Relaxed surfaces of PbBi2Te2Se2 (R-3m)

Miller indices refer to the conventional cell with roughly a = 4.3 Å, c = 40.4 Å. A slab's termination, or an adsorbate's site, needn't be the most stable one. Unless it was free, the lattice is the bulk crystal's, which may come from another functional.

A (0001) slab (2 Bi, 1 Pb, 2 Se and 2 Te atoms), relaxed in r2SCAN+rVV10:
7
Lattice="4.3129 0 0 -2.1565 3.7351 0 0 0 25.2214" pbc="T T F"
Te 0 0 7.238
Bi 0 2.49 8.961
Se 2.156 1.245 10.842
Pb 0 0 12.611
Se 0 2.49 14.38
Bi 2.156 1.245 16.26
Te 0 0 17.984
